Relaxed structures from a DFT study of the etch step *SnF + *O + HF(g) + H2O(g) → *SnF-F + *O-H + H2O(g) (HF splitting its H-F bond over SnF and O, with H2O as the proton's relay) on fluorinated rutile SnO2(110), with 4.7 terminal F and 4.7 bridging F per nm²

They can include metastable forms and reference structures, such as a clean host or a free molecule. Learned potentials proposed many of the starting structures, and made any amorphous part.

A slab (F25H3O85Sn48), relaxed in r2SCAN+rVV10 with the first 78 atoms held:
161
Lattice="11.7086 0 0 4.0184 10.9974 0 0 0 30" pbc="T T F"
F 2.622 1.834 6.001
F 5.241 3.667 6.001
F 7.865 5.499 6.001
F 10.487 7.33 6.001
F 13.108 9.16 6
F 4.019 10.996 6
F 7.162 0.92 6.77
F 9.783 2.751 6.77
F 12.404 4.586 6.769
F 3.317 6.419 6.77
F 5.939 8.251 6.77
F 8.559 10.085 6.769
Sn 11.705 0.003 7.896
Sn 2.618 1.837 7.897
Sn 5.239 3.67 7.898
Sn 7.86 5.502 7.898
Sn 10.481 7.336 7.897
Sn 13.102 9.168 7.897
O 9.626 0.187 8.003
O 4.697 1.655 8.011
O 12.247 2.02 8.004
O 7.318 3.487 8.01
O 3.159 3.853 8.006
O 9.939 5.321 8.011
O 5.781 5.686 8.006
O 12.56 7.154 8.012
O 8.402 7.519 8.005
O 3.473 8.987 8.01
O 11.023 9.352 8.005
O 6.094 10.82 8.011
Sn 5.851 0.004 8.1
Sn 8.472 1.837 8.101
Sn 11.093 3.67 8.098
Sn 13.714 5.503 8.1
Sn 4.627 7.336 8.1
Sn 7.248 9.169 8.099
O 7.161 0.921 9.353
O 9.782 2.755 9.352
O 12.402 4.587 9.352
O 3.316 6.42 9.352
O 5.937 8.254 9.352
O 8.558 10.087 9.352
O 11.704 0.006 9.982
O 2.617 1.838 9.983
O 5.239 3.671 9.983
O 7.86 5.503 9.983
O 10.481 7.336 9.983
O 13.102 9.17 9.983
Sn 1.308 0.92 11.277
Sn 3.929 2.753 11.277
Sn 6.55 4.586 11.278
Sn 9.171 6.419 11.278
Sn 11.792 8.252 11.277
Sn 14.413 10.085 11.277
O 9.217 0.772 11.363
Sn 7.162 0.921 11.416
O 5.106 1.071 11.364
O 11.839 2.604 11.364
Sn 9.783 2.753 11.415
O 7.727 2.903 11.363
O 2.751 4.437 11.364
Sn 12.404 4.586 11.414
O 10.348 4.736 11.364
O 5.373 6.27 11.362
Sn 3.317 6.42 11.415
O 12.969 6.569 11.362
O 7.994 8.103 11.363
Sn 5.938 8.252 11.415
O 3.882 8.402 11.363
O 10.614 9.936 11.362
Sn 8.559 10.085 11.415
O 6.503 10.235 11.362
O 11.706 0.004 12.594
O 2.618 1.837 12.595
O 5.239 3.671 12.595
O 7.86 5.504 12.595
O 10.482 7.336 12.595
O 13.102 9.169 12.594
O 7.152 0.92 13.449
O 9.787 2.762 13.448
O 12.402 4.593 13.451
O 3.312 6.424 13.451
O 5.935 8.258 13.451
O 8.554 10.089 13.451
Sn 11.704 0.006 14.629
Sn 2.611 1.839 14.611
Sn 10.482 7.343 14.612
Sn 13.102 9.171 14.629
O 9.649 0.155 14.67
O 4.674 1.698 14.728
Sn 8.473 1.836 14.74
O 12.261 1.988 14.664
O 7.3 3.513 14.658
Sn 5.254 3.684 14.676
O 3.195 3.819 14.711
O 9.907 5.357 14.727
Sn 7.842 5.494 14.677
O 5.798 5.662 14.654
O 12.54 7.19 14.679
O 8.422 7.475 14.711
O 3.447 9.024 14.689
O 11.049 9.328 14.664
O 6.067 10.851 14.679
Sn 5.847 0.007 14.77
Sn 11.092 3.675 14.769
Sn 2.011 5.505 14.768
Sn 4.625 7.339 14.767
Sn 7.244 9.165 14.768
O 12.422 4.568 16.048
O 8.57 10.062 16.049
O 7.184 0.925 16.054
O 9.772 2.734 16.054
O 3.318 6.429 16.061
O 5.929 8.255 16.061
O 11.678 0.026 16.698
O 2.558 1.824 16.656
O 10.515 7.388 16.656
O 13.091 9.202 16.698
O 5.313 3.726 16.765
O 7.783 5.453 16.765
Sn 3.91 2.732 17.817
Sn 9.197 6.43 17.817
O 5.08 1.055 17.928
O 10.371 4.754 17.928
Sn 14.406 10.096 17.949
Sn 1.293 0.911 17.959
O 2.764 4.409 18.004
O 12.947 6.61 18.02
O 8.016 8.082 18.005
Sn 11.806 8.263 17.959
O 3.851 8.447 18.038
O 6.473 10.27 18.021
O 9.222 0.765 18.12
Sn 7.134 0.933 18.118
O 11.843 2.558 18.08
Sn 9.78 2.784 18.118
Sn 12.419 4.585 18.133
O 5.38 6.26 18.078
Sn 3.312 6.423 18.146
Sn 5.936 8.258 18.146
O 10.657 9.916 18.079
Sn 8.556 10.071 18.134
O 7.699 2.943 18.186
Sn 6.528 4.618 18.304
F 2.619 1.824 19.223
F 10.494 7.331 19.223
F 5.045 3.328 19.297
F 8.248 5.568 19.297
F 13.114 9.182 19.294
F 15.708 10.996 19.294
F 12.35 4.603 20.034
F 3.255 6.43 20.045
F 5.95 8.313 20.045
F 8.566 10.14 20.034
F 7.064 0.954 20.074
F 9.784 2.854 20.075
F 6.38 4.829 20.315
H 7.263 2.201 21.022
H 8.542 3.096 21.022
H 7.07 3.84 21.027
O 7.624 3.046 21.414

A slab (F25H3O85Sn48), relaxed in r2SCAN+rVV10 with the first 78 atoms held:
161
Lattice="11.7086 0 0 4.0184 10.9974 0 0 0 30" pbc="T T F"
F 2.622 1.834 6.001
F 5.241 3.667 6.001
F 7.865 5.499 6.001
F 10.487 7.33 6.001
F 13.108 9.16 6
F 4.019 10.996 6
F 7.162 0.92 6.77
F 9.783 2.751 6.77
F 12.404 4.586 6.769
F 3.317 6.419 6.77
F 5.939 8.251 6.77
F 8.559 10.085 6.769
Sn 11.705 0.003 7.896
Sn 2.618 1.837 7.897
Sn 5.239 3.67 7.898
Sn 7.86 5.502 7.898
Sn 10.481 7.336 7.897
Sn 13.102 9.168 7.897
O 9.626 0.187 8.003
O 4.697 1.655 8.011
O 12.247 2.02 8.004
O 7.318 3.487 8.01
O 3.159 3.853 8.006
O 9.939 5.321 8.011
O 5.781 5.686 8.006
O 12.56 7.154 8.012
O 8.402 7.519 8.005
O 3.473 8.987 8.01
O 11.023 9.352 8.005
O 6.094 10.82 8.011
Sn 5.851 0.004 8.1
Sn 8.472 1.837 8.101
Sn 11.093 3.67 8.098
Sn 13.714 5.503 8.1
Sn 4.627 7.336 8.1
Sn 7.248 9.169 8.099
O 7.161 0.921 9.353
O 9.782 2.755 9.352
O 12.402 4.587 9.352
O 3.316 6.42 9.352
O 5.937 8.254 9.352
O 8.558 10.087 9.352
O 11.704 0.006 9.982
O 2.617 1.838 9.983
O 5.239 3.671 9.983
O 7.86 5.503 9.983
O 10.481 7.336 9.983
O 13.102 9.17 9.983
Sn 1.308 0.92 11.277
Sn 3.929 2.753 11.277
Sn 6.55 4.586 11.278
Sn 9.171 6.419 11.278
Sn 11.792 8.252 11.277
Sn 14.413 10.085 11.277
O 9.217 0.772 11.363
Sn 7.162 0.921 11.416
O 5.106 1.071 11.364
O 11.839 2.604 11.364
Sn 9.783 2.753 11.415
O 7.727 2.903 11.363
O 2.751 4.437 11.364
Sn 12.404 4.586 11.414
O 10.348 4.736 11.364
O 5.373 6.27 11.362
Sn 3.317 6.42 11.415
O 12.969 6.569 11.362
O 7.994 8.103 11.363
Sn 5.938 8.252 11.415
O 3.882 8.402 11.363
O 10.614 9.936 11.362
Sn 8.559 10.085 11.415
O 6.503 10.235 11.362
O 11.706 0.004 12.594
O 2.618 1.837 12.595
O 5.239 3.671 12.595
O 7.86 5.504 12.595
O 10.482 7.336 12.595
O 13.102 9.169 12.594
O 7.157 0.913 13.449
O 9.792 2.756 13.448
O 12.409 4.584 13.451
O 3.319 6.415 13.451
O 5.942 8.249 13.451
O 8.56 10.08 13.451
Sn 2.625 1.836 14.611
Sn 5.24 3.67 14.631
Sn 7.86 5.502 14.63
Sn 10.48 7.33 14.612
O 9.644 0.162 14.657
O 4.683 1.687 14.665
Sn 8.471 1.838 14.74
O 12.27 1.977 14.727
O 7.295 3.52 14.672
O 3.187 3.822 14.679
O 9.914 5.345 14.665
O 5.807 5.649 14.689
O 12.541 7.198 14.712
O 8.422 7.483 14.679
O 3.456 9.01 14.653
Sn 13.121 9.179 14.676
O 11.056 9.316 14.727
O 6.059 10.853 14.712
Sn 15.708 10.988 14.676
Sn 5.852 0 14.77
Sn 11.097 3.668 14.768
Sn 13.718 5.508 14.769
Sn 4.629 7.334 14.767
Sn 7.243 9.167 14.769
O 12.393 4.609 16.047
O 8.542 10.103 16.049
O 7.173 0.941 16.054
O 9.76 2.75 16.052
O 3.325 6.419 16.061
O 5.935 8.244 16.062
O 2.677 1.852 16.656
O 5.264 3.65 16.699
O 7.869 5.473 16.698
O 10.446 7.288 16.655
O 13.18 9.222 16.765
O 15.648 10.946 16.765
Sn 1.325 0.942 17.814
Sn 11.766 8.242 17.815
O 11.862 2.618 17.931
Sn 6.555 4.578 17.949
O 10.594 9.919 17.934
Sn 3.942 2.764 17.961
O 2.781 4.402 18.022
O 5.402 6.228 18.039
Sn 9.156 6.41 17.958
O 12.946 6.589 18.002
O 8.016 8.063 18.023
O 6.492 10.263 18.003
Sn 7.163 0.893 18.119
O 5.101 1.118 18.08
Sn 9.809 2.745 18.114
O 7.721 2.912 18.115
Sn 12.407 4.601 18.132
O 10.306 4.758 18.071
Sn 3.317 6.415 18.147
Sn 5.942 8.251 18.147
O 3.873 8.414 18.087
Sn 8.545 10.087 18.135
O 9.244 0.735 18.19
Sn 14.433 10.057 18.307
F 2.614 1.85 19.224
F 10.47 7.338 19.222
F 0.2 0.338 19.297
F 5.256 3.676 19.295
F 7.849 5.488 19.294
F 12.719 9.091 19.297
F 12.394 4.537 20.034
F 3.303 6.355 20.046
F 6.003 8.241 20.046
F 8.608 10.075 20.035
F 7.16 0.832 20.077
F 9.874 2.743 20.071
F 14.566 9.866 20.321
H 8.401 0.618 21.027
H 9.689 1.503 21.023
H 13.883 10.862 21.033
O 9.319 0.663 21.42

A slab (F25H3O85Sn48), relaxed in r2SCAN+rVV10 with the first 78 atoms held:
161
Lattice="11.7086 0 0 4.0184 10.9974 0 0 0 30" pbc="T T F"
F 2.622 1.834 6.001
F 5.241 3.667 6.001
F 7.865 5.499 6.001
F 10.487 7.33 6.001
F 13.108 9.16 6
F 4.019 10.996 6
F 7.162 0.92 6.77
F 9.783 2.751 6.77
F 12.404 4.586 6.769
F 3.317 6.419 6.77
F 5.939 8.251 6.77
F 8.559 10.085 6.769
Sn 11.705 0.003 7.896
Sn 2.618 1.837 7.897
Sn 5.239 3.67 7.898
Sn 7.86 5.502 7.898
Sn 10.481 7.336 7.897
Sn 13.102 9.168 7.897
O 9.626 0.187 8.003
O 4.697 1.655 8.011
O 12.247 2.02 8.004
O 7.318 3.487 8.01
O 3.159 3.853 8.006
O 9.939 5.321 8.011
O 5.781 5.686 8.006
O 12.56 7.154 8.012
O 8.402 7.519 8.005
O 3.473 8.987 8.01
O 11.023 9.352 8.005
O 6.094 10.82 8.011
Sn 5.851 0.004 8.1
Sn 8.472 1.837 8.101
Sn 11.093 3.67 8.098
Sn 13.714 5.503 8.1
Sn 4.627 7.336 8.1
Sn 7.248 9.169 8.099
O 7.161 0.921 9.353
O 9.782 2.755 9.352
O 12.402 4.587 9.352
O 3.316 6.42 9.352
O 5.937 8.254 9.352
O 8.558 10.087 9.352
O 11.704 0.006 9.982
O 2.617 1.838 9.983
O 5.239 3.671 9.983
O 7.86 5.503 9.983
O 10.481 7.336 9.983
O 13.102 9.17 9.983
Sn 1.308 0.92 11.277
Sn 3.929 2.753 11.277
Sn 6.55 4.586 11.278
Sn 9.171 6.419 11.278
Sn 11.792 8.252 11.277
Sn 14.413 10.085 11.277
O 9.217 0.772 11.363
Sn 7.162 0.921 11.416
O 5.106 1.071 11.364
O 11.839 2.604 11.364
Sn 9.783 2.753 11.415
O 7.727 2.903 11.363
O 2.751 4.437 11.364
Sn 12.404 4.586 11.414
O 10.348 4.736 11.364
O 5.373 6.27 11.362
Sn 3.317 6.42 11.415
O 12.969 6.569 11.362
O 7.994 8.103 11.363
Sn 5.938 8.252 11.415
O 3.882 8.402 11.363
O 10.614 9.936 11.362
Sn 8.559 10.085 11.415
O 6.503 10.235 11.362
O 11.706 0.004 12.594
O 2.618 1.837 12.595
O 5.239 3.671 12.595
O 7.86 5.504 12.595
O 10.482 7.336 12.595
O 13.102 9.169 12.594
O 7.172 0.922 13.449
O 8.554 10.076 13.448
O 9.788 2.75 13.451
O 12.407 4.581 13.451
O 3.321 6.415 13.451
O 5.939 8.246 13.451
Sn 0.004 0.003 14.612
Sn 2.619 1.836 14.629
Sn 5.24 3.669 14.63
Sn 7.859 5.496 14.612
Sn 5.85 0.006 14.739
O 9.649 0.144 14.728
O 4.675 1.687 14.67
O 12.274 1.988 14.679
O 7.293 3.511 14.664
O 3.186 3.816 14.69
O 9.92 5.365 14.711
O 5.802 5.65 14.68
O 12.544 7.177 14.653
Sn 10.5 7.345 14.676
O 8.435 7.482 14.728
O 3.438 9.02 14.711
Sn 13.088 9.155 14.676
O 11.041 9.326 14.658
O 6.081 10.851 14.664
Sn 8.477 1.835 14.77
Sn 11.097 3.674 14.768
Sn 13.717 5.5 14.767
Sn 4.622 7.334 14.768
Sn 7.249 9.164 14.769
O 9.771 2.778 16.048
O 5.919 8.272 16.048
O 7.139 0.918 16.053
O 12.412 4.586 16.061
O 3.314 6.412 16.061
O 8.569 10.106 16.052
O 0.056 0.016 16.656
O 2.645 1.815 16.697
O 5.252 3.638 16.698
O 7.828 5.45 16.657
O 10.561 7.386 16.765
O 13.029 9.112 16.766
Sn 9.145 6.41 17.816
Sn 14.431 10.107 17.818
O 9.241 0.787 17.927
Sn 3.936 2.743 17.948
O 7.972 8.085 17.927
Sn 1.321 0.931 17.959
O 11.869 2.568 18.016
O 2.783 4.393 18.033
Sn 6.536 4.577 17.961
O 10.327 4.758 18.009
O 5.396 6.229 18.02
O 3.869 8.43 18.009
Sn 7.189 0.909 18.117
O 5.101 1.077 18.118
Sn 9.787 2.768 18.134
O 7.685 2.924 18.082
Sn 12.407 4.579 18.146
Sn 3.322 6.416 18.147
O 12.962 6.579 18.085
Sn 5.923 8.254 18.134
Sn 8.56 10.056 18.115
O 6.497 10.281 18.078
O 10.641 9.897 18.187
Sn 11.813 8.222 18.304
F 11.702 0.02 19.224
F 7.847 5.514 19.224
F 2.635 1.842 19.293
F 5.229 3.653 19.295
F 10.093 7.268 19.297
F 13.296 9.515 19.297
F 9.783 2.694 20.034
F 12.403 4.509 20.044
F 3.388 6.402 20.045
F 6.001 8.238 20.035
F 7.253 0.889 20.075
F 8.548 9.99 20.072
F 11.955 8.02 20.312
H 11.254 9.014 21.033
H 9.781 9.748 21.01
H 11.059 10.647 21.014
O 10.696 9.803 21.412

A slab (F25H3O85Sn48), relaxed in r2SCAN+rVV10 with the first 78 atoms held:
161
Lattice="11.7086 0 0 4.0184 10.9974 0 0 0 30" pbc="T T F"
F 2.622 1.834 6.001
F 5.241 3.667 6.001
F 7.865 5.499 6.001
F 10.487 7.33 6.001
F 13.108 9.16 6
F 4.019 10.996 6
F 7.162 0.92 6.77
F 9.783 2.751 6.77
F 12.404 4.586 6.769
F 3.317 6.419 6.77
F 5.939 8.251 6.77
F 8.559 10.085 6.769
Sn 11.705 0.003 7.896
Sn 2.618 1.837 7.897
Sn 5.239 3.67 7.898
Sn 7.86 5.502 7.898
Sn 10.481 7.336 7.897
Sn 13.102 9.168 7.897
O 9.626 0.187 8.003
O 4.697 1.655 8.011
O 12.247 2.02 8.004
O 7.318 3.487 8.01
O 3.159 3.853 8.006
O 9.939 5.321 8.011
O 5.781 5.686 8.006
O 12.56 7.154 8.012
O 8.402 7.519 8.005
O 3.473 8.987 8.01
O 11.023 9.352 8.005
O 6.094 10.82 8.011
Sn 5.851 0.004 8.1
Sn 8.472 1.837 8.101
Sn 11.093 3.67 8.098
Sn 13.714 5.503 8.1
Sn 4.627 7.336 8.1
Sn 7.248 9.169 8.099
O 7.161 0.921 9.353
O 9.782 2.755 9.352
O 12.402 4.587 9.352
O 3.316 6.42 9.352
O 5.937 8.254 9.352
O 8.558 10.087 9.352
O 11.704 0.006 9.982
O 2.617 1.838 9.983
O 5.239 3.671 9.983
O 7.86 5.503 9.983
O 10.481 7.336 9.983
O 13.102 9.17 9.983
Sn 1.308 0.92 11.277
Sn 3.929 2.753 11.277
Sn 6.55 4.586 11.278
Sn 9.171 6.419 11.278
Sn 11.792 8.252 11.277
Sn 14.413 10.085 11.277
O 9.217 0.772 11.363
Sn 7.162 0.921 11.416
O 5.106 1.071 11.364
O 11.839 2.604 11.364
Sn 9.783 2.753 11.415
O 7.727 2.903 11.363
O 2.751 4.437 11.364
Sn 12.404 4.586 11.414
O 10.348 4.736 11.364
O 5.373 6.27 11.362
Sn 3.317 6.42 11.415
O 12.969 6.569 11.362
O 7.994 8.103 11.363
Sn 5.938 8.252 11.415
O 3.882 8.402 11.363
O 10.614 9.936 11.362
Sn 8.559 10.085 11.415
O 6.503 10.235 11.362
O 11.706 0.004 12.594
O 2.618 1.837 12.595
O 5.239 3.671 12.595
O 7.86 5.504 12.595
O 10.482 7.336 12.595
O 13.102 9.169 12.594
O 7.159 0.922 13.444
O 9.786 2.761 13.448
O 8.551 10.082 13.45
O 12.404 4.593 13.452
O 3.312 6.418 13.454
O 5.941 8.254 13.455
Sn 2.618 1.842 14.613
Sn 5.239 3.67 14.629
Sn 7.859 5.503 14.631
Sn 10.476 7.336 14.61
Sn 5.85 0.002 14.748
O 9.643 0.164 14.653
O 4.676 1.687 14.669
O 12.267 1.977 14.708
O 7.294 3.522 14.678
O 3.186 3.825 14.673
O 9.914 5.351 14.675
O 5.805 5.651 14.684
O 12.537 7.198 14.73
O 8.418 7.485 14.671
O 3.456 9.014 14.658
Sn 13.12 9.182 14.673
O 11.059 9.318 14.711
O 6.063 10.855 14.725
Sn 15.708 10.992 14.676
Sn 8.475 1.843 14.75
Sn 11.094 3.668 14.767
Sn 13.715 5.507 14.779
Sn 4.628 7.335 14.764
Sn 7.242 9.168 14.781
O 7.156 0.935 16.033
O 8.584 10.072 16.048
O 9.771 2.755 16.059
O 12.409 4.565 16.052
O 3.33 6.425 16.068
O 5.927 8.244 16.072
O 2.655 1.869 16.659
O 5.243 3.671 16.695
O 7.853 5.5 16.696
O 10.429 7.318 16.655
O 13.179 9.229 16.763
O 15.646 10.963 16.763
Sn 1.337 0.919 17.832
Sn 11.789 8.223 17.803
Sn 6.538 4.6 17.945
O 12.937 6.552 17.942
O 5.09 1.104 18.041
O 11.859 2.571 18.013
Sn 3.938 2.762 17.953
O 2.785 4.402 18.05
O 10.318 4.764 18.043
Sn 9.161 6.407 17.957
O 8.019 8.057 18.049
O 10.654 9.918 18.018
O 6.543 10.259 17.963
O 9.204 0.749 18.074
Sn 7.15 0.933 18.087
Sn 9.785 2.753 18.14
O 7.69 2.937 18.051
Sn 12.409 4.567 18.138
O 5.383 6.252 18.068
Sn 8.581 10.067 18.132
Sn 3.297 6.432 18.153
Sn 5.932 8.275 18.157
O 3.848 8.449 18.152
Sn 14.407 10.108 18.303
F 2.631 1.829 19.23
F 10.49 7.34 19.225
F 0.351 0.038 19.29
F 5.251 3.671 19.289
F 7.849 5.491 19.29
F 12.903 8.856 19.309
F 7.058 0.973 20.049
F 9.748 2.745 20.045
F 12.388 4.592 20.039
F 8.676 10.067 20.042
F 3.248 6.403 20.055
F 6.005 8.287 20.058
F 14.158 10.482 20.321
H 7.594 0.062 21.087
H 13.122 10.391 21.056
O 12.198 10.444 21.635
H 11.781 9.575 21.676

A slab (F25HO84Sn48), relaxed in r2SCAN+rVV10 with the first 78 atoms held:
158
Lattice="11.7086 0 0 4.0184 10.9974 0 0 0 30" pbc="T T F"
F 2.622 1.834 6.001
F 5.241 3.667 6.001
F 7.865 5.499 6.001
F 10.487 7.33 6.001
F 13.108 9.16 6
F 4.019 10.996 6
F 7.162 0.92 6.77
F 9.783 2.751 6.77
F 12.404 4.586 6.769
F 3.317 6.419 6.77
F 5.939 8.251 6.77
F 8.559 10.085 6.769
Sn 11.705 0.003 7.896
Sn 2.618 1.837 7.897
Sn 5.239 3.67 7.898
Sn 7.86 5.502 7.898
Sn 10.481 7.336 7.897
Sn 13.102 9.168 7.897
O 9.626 0.187 8.003
O 4.697 1.655 8.011
O 12.247 2.02 8.004
O 7.318 3.487 8.01
O 3.159 3.853 8.006
O 9.939 5.321 8.011
O 5.781 5.686 8.006
O 12.56 7.154 8.012
O 8.402 7.519 8.005
O 3.473 8.987 8.01
O 11.023 9.352 8.005
O 6.094 10.82 8.011
Sn 5.851 0.004 8.1
Sn 8.472 1.837 8.101
Sn 11.093 3.67 8.098
Sn 13.714 5.503 8.1
Sn 4.627 7.336 8.1
Sn 7.248 9.169 8.099
O 7.161 0.921 9.353
O 9.782 2.755 9.352
O 12.402 4.587 9.352
O 3.316 6.42 9.352
O 5.937 8.254 9.352
O 8.558 10.087 9.352
O 11.704 0.006 9.982
O 2.617 1.838 9.983
O 5.239 3.671 9.983
O 7.86 5.503 9.983
O 10.481 7.336 9.983
O 13.102 9.17 9.983
Sn 1.308 0.92 11.277
Sn 3.929 2.753 11.277
Sn 6.55 4.586 11.278
Sn 9.171 6.419 11.278
Sn 11.792 8.252 11.277
Sn 14.413 10.085 11.277
O 9.217 0.772 11.363
Sn 7.162 0.921 11.416
O 5.106 1.071 11.364
O 11.839 2.604 11.364
Sn 9.783 2.753 11.415
O 7.727 2.903 11.363
O 2.751 4.437 11.364
Sn 12.404 4.586 11.414
O 10.348 4.736 11.364
O 5.373 6.27 11.362
Sn 3.317 6.42 11.415
O 12.969 6.569 11.362
O 7.994 8.103 11.363
Sn 5.938 8.252 11.415
O 3.882 8.402 11.363
O 10.614 9.936 11.362
Sn 8.559 10.085 11.415
O 6.503 10.235 11.362
O 11.706 0.004 12.594
O 2.618 1.837 12.595
O 5.239 3.671 12.595
O 7.86 5.504 12.595
O 10.482 7.336 12.595
O 13.102 9.169 12.594
O 9.764 2.754 13.437
O 12.42 4.609 13.436
O 7.163 0.929 13.464
O 3.306 6.431 13.454
O 5.934 8.261 13.453
O 8.55 10.098 13.463
Sn 11.694 0.019 14.631
Sn 2.624 1.834 14.629
O 12.292 1.989 14.64
Sn 10.473 7.333 14.622
Sn 13.093 9.175 14.626
O 9.636 0.153 14.669
O 4.677 1.691 14.703
O 7.298 3.522 14.667
Sn 5.246 3.673 14.655
Sn 11.104 3.675 14.7
O 3.191 3.82 14.705
O 9.899 5.355 14.7
Sn 7.841 5.51 14.659
O 5.788 5.654 14.666
O 12.532 7.192 14.71
O 8.418 7.494 14.679
O 3.441 9.03 14.697
O 11.036 9.316 14.667
O 6.068 10.85 14.707
Sn 5.856 0.01 14.768
Sn 8.465 1.841 14.806
Sn 2.013 5.508 14.783
Sn 4.624 7.347 14.765
Sn 7.245 9.172 14.775
O 9.926 2.658 15.987
O 12.371 4.596 16.021
O 7.153 0.867 16.105
O 3.329 6.434 16.06
O 5.932 8.263 16.067
O 8.58 10.081 16.088
O 11.659 0.032 16.698
O 2.608 1.815 16.696
O 5.261 3.651 16.75
O 7.753 5.586 16.726
O 10.431 7.399 16.683
O 13.041 9.213 16.695
O 7.872 3.047 17.492
Sn 1.271 0.933 17.942
Sn 3.863 2.803 17.947
O 2.672 4.43 17.885
O 10.315 4.807 17.949
Sn 9.118 6.444 17.919
Sn 11.808 8.187 17.916
Sn 9.829 2.786 18.04
O 12.962 6.6 17.989
O 3.819 8.448 18.028
Sn 14.362 10.11 17.954
O 6.427 10.281 18.043
O 9.204 0.786 18.06
O 5.074 1.14 18.065
O 11.868 2.597 18.072
Sn 6.537 4.523 18.105
Sn 12.368 4.624 18.107
O 5.407 6.247 18.069
Sn 3.337 6.392 18.144
O 7.99 8.116 18.088
Sn 8.469 10.14 18.141
Sn 7.141 1.274 18.191
Sn 5.901 8.25 18.151
O 10.594 9.815 18.273
H 10.761 10.11 19.228
F 11.667 0.025 19.278
F 2.584 1.843 19.274
F 4.714 4.065 19.268
F 7.894 5.503 19.313
F 10.494 7.273 19.255
F 13.06 9.148 19.273
F 6.657 2.909 19.486
F 7.209 0.406 19.939
F 9.524 2.852 19.92
F 12.35 4.632 20.008
F 3.213 6.446 20.035
F 8.566 10.169 20.042
F 5.886 8.315 20.05

A slab (F25HO84Sn48), relaxed in r2SCAN+rVV10 with the first 78 atoms held:
158
Lattice="11.7086 0 0 4.0184 10.9974 0 0 0 30" pbc="T T F"
F 2.622 1.834 6.001
F 5.241 3.667 6.001
F 7.865 5.499 6.001
F 10.487 7.33 6.001
F 13.108 9.16 6.001
F 4.019 10.996 6
F 7.162 0.92 6.77
F 9.783 2.751 6.77
F 12.404 4.586 6.769
F 3.317 6.419 6.77
F 5.939 8.251 6.77
F 8.559 10.084 6.769
Sn 11.705 0.003 7.896
Sn 2.618 1.837 7.897
Sn 5.239 3.67 7.898
Sn 7.86 5.502 7.898
Sn 10.481 7.336 7.897
Sn 13.102 9.168 7.897
O 9.626 0.186 8.003
O 4.697 1.655 8.011
O 12.247 2.019 8.004
O 7.318 3.487 8.01
O 3.16 3.853 8.006
O 9.939 5.321 8.011
O 5.781 5.686 8.006
O 12.56 7.154 8.012
O 8.402 7.519 8.005
O 3.473 8.987 8.01
O 11.023 9.352 8.005
O 6.094 10.82 8.011
Sn 5.851 0.004 8.1
Sn 8.472 1.837 8.1
Sn 11.093 3.67 8.098
Sn 13.714 5.503 8.1
Sn 4.627 7.336 8.1
Sn 7.248 9.169 8.099
O 7.161 0.921 9.353
O 9.782 2.755 9.352
O 12.402 4.587 9.352
O 3.316 6.42 9.352
O 5.937 8.254 9.352
O 8.558 10.087 9.352
O 11.704 0.006 9.982
O 2.617 1.838 9.983
O 5.239 3.671 9.984
O 7.86 5.503 9.984
O 10.481 7.336 9.983
O 13.102 9.17 9.983
Sn 1.308 0.92 11.277
Sn 3.929 2.753 11.277
Sn 6.55 4.586 11.278
Sn 9.171 6.419 11.278
Sn 11.792 8.252 11.277
Sn 14.413 10.085 11.277
O 9.217 0.772 11.363
Sn 7.162 0.921 11.416
O 5.106 1.07 11.364
O 11.839 2.604 11.364
Sn 9.783 2.753 11.415
O 7.727 2.903 11.363
O 2.751 4.437 11.364
Sn 12.404 4.586 11.414
O 10.348 4.736 11.364
O 5.373 6.27 11.362
Sn 3.317 6.42 11.415
O 12.969 6.569 11.362
O 7.994 8.103 11.363
Sn 5.938 8.252 11.415
O 3.882 8.402 11.363
O 10.614 9.936 11.362
Sn 8.559 10.085 11.415
O 6.503 10.235 11.362
O 11.706 0.004 12.594
O 2.618 1.837 12.595
O 5.239 3.67 12.595
O 7.86 5.504 12.595
O 10.482 7.336 12.595
O 13.102 9.169 12.594
O 8.559 10.083 13.45
O 7.165 0.921 13.452
O 9.785 2.754 13.453
O 12.402 4.588 13.453
O 3.317 6.422 13.454
O 5.935 8.25 13.453
Sn 11.706 0.004 14.627
Sn 2.623 1.841 14.641
Sn 5.235 3.668 14.643
Sn 7.86 5.503 14.63
Sn 10.481 7.336 14.632
Sn 13.102 9.169 14.631
O 9.65 0.154 14.68
O 4.677 1.685 14.673
O 12.273 1.986 14.695
O 7.292 3.521 14.692
O 3.182 3.822 14.675
O 9.916 5.354 14.683
O 5.804 5.651 14.694
O 12.536 7.187 14.686
O 8.425 7.486 14.681
O 3.45 9.018 14.683
O 11.046 9.318 14.682
O 6.072 10.855 14.687
Sn 5.852 0.005 14.764
Sn 8.473 1.838 14.768
Sn 11.095 3.671 14.773
Sn 13.714 5.503 14.769
Sn 4.626 7.335 14.776
Sn 7.246 9.168 14.762
O 7.164 0.916 16.06
O 9.776 2.761 16.061
O 12.406 4.59 16.065
O 3.315 6.417 16.067
O 5.942 8.256 16.065
O 8.559 10.08 16.053
O 2.641 1.849 16.707
O 5.22 3.658 16.711
O 7.863 5.514 16.692
O 10.477 7.336 16.695
O 13.1 9.17 16.694
O 15.722 10.99 16.685
Sn 1.3 0.927 17.916
Sn 6.546 4.593 17.929
Sn 11.793 8.248 17.944
Sn 14.411 10.086 17.948
O 9.244 0.74 18.025
O 5.091 1.095 18.022
O 11.847 2.576 18.016
Sn 3.935 2.746 18.03
O 7.698 2.933 18.046
O 10.322 4.773 18.04
O 5.398 6.253 18.03
Sn 9.171 6.422 17.953
O 12.947 6.599 18.039
O 3.856 8.438 18.04
O 10.628 9.894 18.033
O 6.488 10.273 18.041
Sn 7.169 0.916 18.141
Sn 9.778 2.759 18.148
O 2.776 4.401 18.067
O 8.023 8.082 18.071
Sn 5.932 8.261 18.15
Sn 8.559 10.085 18.127
Sn 12.404 4.583 18.152
Sn 3.319 6.416 18.154
F 11.708 0.009 19.262
F 2.532 1.847 19.272
F 5.254 3.741 19.281
F 7.854 5.508 19.269
F 10.483 7.341 19.281
F 13.095 9.171 19.275
F 7.2 0.822 20.037
F 9.776 2.744 20.044
F 12.376 4.593 20.048
F 5.95 8.282 20.048
F 3.32 6.447 20.05
F 8.579 10.186 20.054
H 4.71 0.778 20.74
F 4.605 1.71 20.788
